Relaxed crystal structures

HfO2 (P42/nmc), relaxed in HSE06:
{"group": "P4_2/nmc", "origin": 1, "cell": {"a": 3.576, "c": 5.185}, "sites": [["Hf", "2a", 0, 0, 0], ["O", "4d", 0, 0.5, 0.1988]]}

HfO2 (I41/amd), relaxed in HSE06:
{"group": "I4_1/amd", "origin": 1, "cell": {"a": 3.992, "c": 10.573}, "sites": [["Hf", "4a", 0, 0, 0], ["O", "8e", 0, 0, 0.2014]]}

HfZrO4 (P-4m2), relaxed in HSE06:
{"group": "P-4m2", "cell": {"a": 3.582, "c": 5.193}, "sites": [["Hf", "1a", 0, 0, 0], ["Zr", "1c", 0.5, 0.5, 0.5], ["O", "2g", 0, 0.5, 0.1977], ["O", "2g", 0, 0.5, 0.6991]]}

ThHfO4 (P21/c), relaxed in HSE06:
{"group": "P2_1/c", "cell": {"a": 10.762, "b": 5.461, "c": 5.551, "beta": 96.51}, "sites": [["Hf", "4e", 0.1188, 0.0619, 0.2134], ["Th", "4e", 0.369, 0.9874, 0.7185], ["O", "4e", 0.0037, 0.2824, 0.3955], ["O", "4e", 0.2473, 0.8193, 0.3705], ["O", "4e", 0.2365, 0.2856, 0.4892], ["O", "4e", 0.5027, 0.7491, 0.5109]]}

ThHf3Zr4O16 (I-4m2), relaxed in HSE06:
{"group": "I-4m2", "cell": {"a": 7.274, "c": 10.522}, "sites": [["Th", "2a", 0, 0, 0], ["Hf", "2b", 0, 0, 0.5], ["Hf", "4f", 0, 0.5, -0.0063], ["Zr", "8h", 0.2463, 0.7463, 0.25], ["O", "8i", 0.2761, 0, 0.8902], ["O", "8i", 0.248, 0, 0.1519], ["O", "8i", 0.2573, 0, 0.404], ["O", "8i", 0.2212, 0, 0.6536]]}

HfGe2O6 (P42/mnm), relaxed in HSE06:
{"group": "P4_2/mnm", "cell": {"a": 4.568, "c": 8.941}, "sites": [["Hf", "2a", 0, 0, 0], ["Ge", "4e", 0, 0, 0.3332], ["O", "4f", 0.3194, 0.3194, 0], ["O", "8j", 0.2973, 0.2973, 0.3219]]}

HfZrO4 (Pmma), relaxed in HSE06:
{"group": "Pmma", "cell": {"a": 3.995, "b": 3.995, "c": 10.624}, "sites": [["Hf", "2e", 0.25, 0, 0.1242], ["Zr", "2f", 0.25, 0.5, 0.3742], ["O", "2e", 0.25, 0, 0.9238], ["O", "2e", 0.25, 0, 0.3245], ["O", "2f", 0.25, 0.5, 0.1723], ["O", "2f", 0.25, 0.5, 0.5761]]}

HfO2 (Pmn21), relaxed in HSE06:
{"group": "Pmn2_1", "cell": {"a": 3.426, "b": 5.157, "c": 3.783}, "sites": [["Hf", "2a", 0, 0.2379, 0], ["O", "2a", 0, 0.0543, 0.4937], ["O", "2a", 0, 0.5685, 0.3473]]}
